Relaxed structures: R32 Ga7Te10(01-12) on Pm-3m CsCl(110)

1 cell of Ga7Te10(01-12) on 6 of CsCl(110), with [01-1-1] along [1-12]; the film is strained by −1.4% and −1.9% in the plane and +1.1% along its normal. The learned potential PET-MAD placed the film on the substrate, for up to three pairs of terminations. DFT then relaxed up to 6 Å on each side of the interface, with the rest of the substrate held and the rest of the film rigid, and the same atoms of each slab alone.

The interface (42 Cl, 42 Cs, 56 Ga and 80 Te atoms), relaxed in r2SCAN+rVV10:
220
Lattice="8.185 5.7877 0 -8.185 11.5753 0 0 0 64" pbc="T T F"
Cl 2.047 2.89 7.583
Cs -4.089 5.787 7.563
Cs 0.004 5.787 7.563
Cs 4.096 5.787 7.563
Cl -2.046 8.677 7.583
Cl 2.047 8.677 7.583
Cl 6.139 8.677 7.583
Cs -8.181 11.575 7.563
Cs -4.089 11.575 7.563
Cs 0.004 11.575 7.563
Cl -2.046 14.465 7.583
Cl 2.047 14.465 7.583
Cl -2.049 5.788 10.429
Cl 2.044 5.788 10.429
Cl 6.136 5.788 10.429
Cl -6.141 11.576 10.429
Cl -2.049 11.576 10.429
Cl 2.044 11.576 10.429
Cs 0.008 2.9 10.451
Cs 4.1 2.9 10.451
Cs -4.085 8.688 10.451
Cs 0.008 8.688 10.451
Cs 4.1 8.688 10.451
Cs 0.008 14.475 10.451
Cs 0 0 13.362
Cl -2.046 2.894 13.362
Cl 2.046 2.894 13.362
Cs -4.092 5.788 13.362
Cs 0 5.788 13.362
Cs 4.092 5.788 13.362
Cl -6.139 8.681 13.362
Cl -2.046 8.681 13.362
Cl 2.046 8.681 13.362
Cs -4.093 11.575 13.362
Cs 0 11.575 13.362
Cl -2.046 14.469 13.362
Cs 0 2.894 16.256
Cs 4.092 2.894 16.256
Cl -2.046 5.788 16.256
Cl 2.046 5.788 16.256
Cl 6.139 5.788 16.256
Cs -4.092 8.681 16.256
Cs 0 8.681 16.256
Cs 4.092 8.681 16.256
Cl -6.139 11.575 16.256
Cl -2.046 11.575 16.256
Cl 2.046 11.575 16.256
Cs 0 14.469 16.256
Cs 0 0 19.149
Cl -2.046 2.894 19.149
Cl 2.046 2.894 19.149
Cs -4.092 5.788 19.149
Cs 0 5.788 19.149
Cs 4.092 5.788 19.149
Cl -6.139 8.681 19.149
Cl -2.046 8.681 19.149
Cl 2.046 8.681 19.149
Cs -4.093 11.575 19.149
Cs 0 11.575 19.149
Cl -2.046 14.469 19.149
Cs 0.029 2.872 22.009
Cl 2.068 5.774 22.015
Cl 6.148 5.774 22.05
Cs 4.111 8.621 22.003
Cs -4.135 8.737 21.984
Cs 0.047 8.701 22.021
Cl 1.974 11.615 21.955
Cl -2.039 5.895 22.088
Cl -6.123 11.586 22.069
Cs -4.073 14.464 22.112
Cs -0.016 14.526 22.074
Cl -2.057 11.502 22.282
Cl -2.024 2.876 24.727
Cs 3.901 11.414 24.703
Cl 1.973 8.642 24.786
Cl 2.087 2.882 24.88
Cs 0.13 5.641 24.878
Cl -5.915 8.767 24.853
Cs 0.026 0.084 24.993
Cs 0.102 11.887 25.03
Cl -2.025 14.556 24.975
Cs 4.125 5.886 25.084
Cs -4.104 11.732 25.33
Cl -1.54 8.924 26.009
Te -2.283 5.344 27.675
Ga -1.935 7.855 27.959
Te 0.261 15.036 28.223
Te 3.944 3.527 28.36
Te 1.828 10.979 28.381
Te 6.325 7.187 28.511
Ga 6.189 4.61 28.904
Te -4.116 8.867 29.049
Ga -4.148 6.093 29.357
Ga 0.493 12.766 29.624
Te 0.334 4.261 29.815
Te -0.261 8.266 29.995
Ga 2.826 4.846 30.237
Te -5.89 12.155 30.384
Te -1.91 12.206 30.597
Ga 0.741 15.966 30.726
Ga -2.38 9.59 30.94
Ga 5.865 6.981 31.043
Ga -0.982 6.042 31.288
Te 3.228 7.195 31.322
Ga 1.088 2.467 31.642
Te -3.435 5.361 31.708
Te 1.725 13.778 31.832
Te -1.663 16.071 31.818
Te 1.254 10.206 32.808
Ga -0.332 12.34 32.757
Te -1.153 2.535 33.017
Te 3.037 3.425 33.199
Te -3.029 9.269 33.411
Ga 2.548 6.002 33.657
Te -0.098 6.218 33.803
Ga 7.495 5.923 34.033
Ga -0.603 8.792 34.066
Te -6.439 11.266 34.661
Te -1.722 13.233 34.677
Ga 2.106 2.134 35.307
Ga 2.1 10.678 35.29
Te 4.366 9.357 35.543
Ga 3.699 6.784 35.689
Te 2.471 13.12 35.939
Te 5.966 5.473 36.145
Te 0.028 3.357 36.441
Te 0.115 9.442 36.553
Ga -1.424 11.585 36.641
Te -3.666 10.258 37.15
Te -4.379 14.125 37.325
Te -1.855 6.417 37.712
Ga -0.791 1.231 37.776
Te 2.276 6.567 37.954
Ga 4.769 10.192 38.038
Ga 1.801 4.002 38.323
Ga 1.812 12.679 38.374
Ga -5.036 11.944 38.655
Te -0.765 13.103 38.736
Ga -2.902 8.431 38.922
Te -7.449 11.13 38.988
Te 2.501 10.301 39.378
Te 5.92 8.347 39.546
Te 5.419 4.516 40.149
Ga 3.914 6.689 40.058
Te -5.182 8.356 40.256
Te -0.971 9.273 40.544
Te 1.148 3.541 40.757
Ga -1.459 11.85 41.002
Te -4.106 12.066 41.148
Ga 3.575 3.064 41.411
Ga 3.487 11.771 41.378
Te -2.262 5.538 42.007
Te 2.456 7.505 42.022
Ga 6.277 4.951 42.636
Ga -1.901 7.982 42.652
Te 0.358 15.205 42.888
Ga -0.308 12.632 43.034
Te 6.649 7.393 43.284
Te 1.958 11.32 43.49
Te -3.98 9.205 43.786
Te 4.292 3.715 43.899
Ga 2.753 5.858 43.986
Te 0.512 4.53 44.495
Te -0.202 8.397 44.67
Ga -4.798 7.078 45.121
Te -5.862 12.264 45.057
Te -1.731 12.415 45.299
Ga 0.762 16.04 45.383
Ga 5.99 6.952 45.719
Ga -2.207 9.85 45.669
Ga -0.859 6.216 46
Te 3.412 7.376 46.081
Ga 1.276 2.704 46.267
Te -3.271 5.403 46.333
Te -1.506 16.148 46.723
Te 1.912 14.195 46.892
Ga -0.094 12.537 47.403
Te 1.411 10.363 47.495
Te -1.004 2.628 47.602
Te 3.207 3.546 47.89
Te -2.859 9.389 48.102
Ga 2.718 6.122 48.348
Te 0.072 6.338 48.494
Ga 7.665 6.043 48.724
Ga -0.433 8.912 48.756
Te -6.27 11.386 49.352
Te -1.552 13.353 49.367
Ga 2.276 2.254 49.998
Ga 2.27 10.799 49.981
Te 4.536 9.477 50.234
Ga 3.869 6.904 50.38
Te 2.641 13.241 50.63
Te 6.135 5.593 50.836
Te 0.197 3.477 51.131
Te 0.291 9.517 51.24
Ga -1.199 11.675 51.268
Te -3.424 10.293 51.858
Te -4.157 14.24 52.015
Ga -0.717 1.398 52.499
Te 2.474 6.731 52.615
Ga 4.754 10.261 52.754
Ga 2.02 4.19 52.855
Te -1.682 6.379 53.024
Ga 2.113 12.764 53.128
Ga -4.866 11.984 53.236
Te -0.526 13.325 53.291
Ga -2.759 8.611 53.848
Te -7.275 11.681 54.043
Te 2.578 10.38 54.121
Te 5.956 8.446 54.329
Ga 4.146 6.585 54.693
Ga -1.456 11.632 54.972
Te -5.046 8.43 55.063
Te 5.839 4.664 55.177
Ga 4.021 3.018 55.511
Te 1.517 3.842 55.491
Te -0.812 9.28 55.5
Ga -3.424 5.964 55.741
Te -3.892 12.07 55.848
Te 2.158 6.395 56.41

The strained slab of R32 Ga7Te10(01-12) alone (56 Ga and 80 Te atoms), relaxed in r2SCAN+rVV10:
136
Lattice="8.185 5.7877 0 -8.185 11.5753 0 0 0 43.2" pbc="T T F"
Te -2.186 5.606 7.121
Ga -1.726 8.173 7.585
Te 1.897 11.097 8.081
Te 0.302 15.095 8.112
Ga 6.265 4.755 8.437
Te 4.099 3.455 8.522
Te 6.336 7.297 8.481
Ga -3.975 6.21 8.885
Te -4.089 8.945 8.934
Ga 0.532 12.709 9.454
Te 0.323 4.351 9.661
Ga 2.744 5.122 9.831
Te -0.191 8.312 9.984
Te -5.882 12.166 10.36
Te -1.842 12.186 10.508
Ga 0.735 15.973 10.64
Ga -2.36 9.553 10.812
Ga 5.868 6.862 10.97
Ga -0.995 6.142 11.171
Te 3.263 7.222 11.232
Te -3.403 5.288 11.267
Ga 1.096 2.546 11.483
Te 1.774 13.775 11.648
Te -1.615 16.032 11.892
Ga -0.276 12.377 12.646
Te 1.27 10.205 12.731
Te -1.164 2.515 12.849
Te 3.041 3.417 13.1
Te -3.025 9.261 13.312
Ga 2.553 5.994 13.558
Te -0.094 6.21 13.704
Ga 7.499 5.915 13.934
Ga -0.599 8.784 13.967
Te -6.435 11.258 14.562
Te -1.717 13.225 14.578
Ga 2.111 2.126 15.208
Ga 2.104 10.67 15.191
Te 4.37 9.349 15.444
Ga 3.703 6.776 15.59
Te 2.476 13.112 15.84
Te 5.97 5.465 16.046
Te 0.032 3.349 16.342
Te 0.119 9.434 16.454
Ga -1.42 11.577 16.542
Te -3.662 10.249 17.051
Te -4.375 14.117 17.226
Te -1.851 6.409 17.613
Ga -0.787 1.223 17.677
Te 2.281 6.559 17.855
Ga 4.773 10.184 17.939
Ga 1.805 3.994 18.224
Ga 1.816 12.671 18.275
Ga -5.032 11.936 18.556
Te -0.761 13.095 18.637
Ga -2.897 8.423 18.823
Te -7.444 11.122 18.889
Te 2.505 10.293 19.279
Te 5.924 8.339 19.448
Ga 3.918 6.681 19.959
Te 5.423 4.508 20.05
Te -5.177 8.348 20.158
Te -0.967 9.265 20.445
Te 1.153 3.533 20.658
Ga -1.455 11.842 20.904
Te -4.102 12.058 21.05
Ga 3.579 3.056 21.312
Ga 3.492 11.763 21.279
Te -2.258 5.53 21.908
Te 2.46 7.497 21.923
Ga 6.281 4.943 22.537
Ga -1.897 7.974 22.554
Te 0.362 15.197 22.79
Ga -0.304 12.624 22.935
Te 6.653 7.385 23.186
Te 1.962 11.312 23.391
Te -3.976 9.197 23.687
Te 4.296 3.707 23.8
Ga 2.758 5.85 23.887
Te 0.516 4.522 24.396
Te -0.198 8.389 24.571
Ga -4.794 7.07 25.022
Te -5.858 12.256 24.958
Te -1.727 12.407 25.201
Ga 0.766 16.032 25.284
Ga 5.994 6.944 25.621
Ga -2.203 9.841 25.57
Ga -0.855 6.208 25.901
Te 3.417 7.368 25.982
Ga 1.28 2.696 26.169
Te -3.267 5.395 26.234
Te -1.502 16.14 26.624
Te 1.916 14.187 26.793
Ga -0.089 12.529 27.305
Te 1.415 10.355 27.396
Te -1 2.62 27.503
Te 3.211 3.537 27.791
Te -2.855 9.381 28.003
Ga 2.722 6.114 28.249
Te 0.076 6.33 28.395
Ga 7.669 6.035 28.625
Ga -0.429 8.904 28.657
Te -6.265 11.378 29.253
Te -1.548 13.345 29.269
Ga 2.28 2.246 29.899
Ga 2.274 10.79 29.882
Te 4.54 9.469 30.135
Ga 3.873 6.896 30.281
Te 2.645 13.232 30.531
Te 6.14 5.585 30.737
Te 0.202 3.469 31.032
Te 0.296 9.509 31.141
Ga -1.195 11.667 31.169
Te -3.42 10.285 31.76
Te -4.153 14.232 31.916
Ga -0.712 1.39 32.4
Te 2.478 6.723 32.516
Ga 4.758 10.253 32.655
Ga 2.025 4.182 32.756
Te -1.678 6.371 32.925
Ga 2.117 12.756 33.029
Ga -4.862 11.976 33.137
Te -0.522 13.318 33.192
Ga -2.755 8.604 33.749
Te -7.271 11.673 33.944
Te 2.582 10.372 34.022
Te 5.96 8.438 34.23
Ga 4.15 6.577 34.594
Ga -1.452 11.623 34.873
Te -5.042 8.422 34.964
Te 5.844 4.656 35.078
Ga 4.025 3.01 35.413
Te 1.521 3.834 35.392
Te -0.808 9.272 35.401
Ga -3.42 5.956 35.642
Te -3.888 12.062 35.749
Te 2.162 6.387 36.312
